Relaxed structures from a DFT study of these cases:
- cleavage on the (11-20) plane of Si3N4 (P63/m); β-Si3N4-type structure
- the (11-20) surface of Si3N4 (P63/m); β-Si3N4-type structure, a cut that shares one atomic plane's atoms between the two sides, with N outermost on both sides

They can include metastable forms, forms that only their symmetry keeps from distorting, and reference structures, such as a clean host or a free molecule. Many lattices were held, and may come from another functional. Learned potentials proposed many of the starting structures, and made any amorphous part.

A slab (40 N and 30 Si atoms), relaxed in r2SCAN with the first 18 atoms held:
70
Lattice="2.9044 0 0 0 13.1695 0 0 0 31.5" pbc="T T F"
Si 2.178 3.911 13.644
N 2.178 2.195 13.853
N 0.726 10.974 13.853
Si 0.726 9.258 14.063
N 2.178 8.76 14.871
N 2.178 4.615 15.228
Si 0.726 12.014 15.235
N 2.178 12.964 15.263
Si 2.178 1.518 15.445
Si 0.726 5.066 16.064
N 0.726 6.79 16.246
N 0.726 1.969 16.281
Si 2.178 7.74 16.274
N 0.726 10.994 16.637
Si 2.178 10.496 17.445
N 0.726 4.39 17.655
N 2.178 8.78 17.655
Si 0.726 2.674 17.865
N 0.726 11.704 6.478
Si 0.726 0.112 6.629
N 2.178 1.103 6.656
N 2.178 9.264 7.369
Si 0.726 10.307 7.408
N 2.178 4.281 7.667
Si 2.178 2.488 7.827
N 0.726 6.817 8.317
Si 0.726 5.034 8.369
Si 2.178 7.854 8.486
N 0.726 2.155 8.688
N 0.726 10.898 9.081
Si 2.178 10.456 9.876
N 2.178 8.698 10.019
N 0.726 4.488 10.051
Si 0.726 2.786 10.332
N 2.178 2.226 11.088
N 2.178 11.184 11.445
Si 0.726 5.47 11.46
N 2.178 6.389 11.514
Si 2.178 8.109 11.626
Si 0.726 11.643 12.262
N 0.726 0.211 12.424
Si 2.178 1.157 12.471
N 0.726 8.576 12.466
N 0.726 4.399 12.829
N 2.178 2.186 18.68
Si 0.726 5.428 19.037
N 2.178 11.178 19.043
N 2.178 6.374 19.085
Si 2.178 8.111 19.246
Si 0.726 11.645 19.882
N 0.726 0.195 19.995
Si 2.178 1.114 20.049
N 0.726 8.57 20.064
N 0.726 4.359 20.42
Si 2.178 3.798 21.176
N 2.178 2.097 21.458
N 0.726 11.056 21.489
Si 0.726 9.298 21.632
N 2.178 8.856 22.427
N 2.178 4.429 22.82
Si 0.726 11.9 23.022
Si 2.178 1.551 23.14
N 2.178 12.937 23.192
Si 0.726 4.096 23.682
N 0.726 2.304 23.842
Si 2.178 9.447 24.1
N 0.726 10.49 24.14
N 0.726 5.481 24.853
Si 2.178 6.473 24.88
N 2.178 8.05 25.03
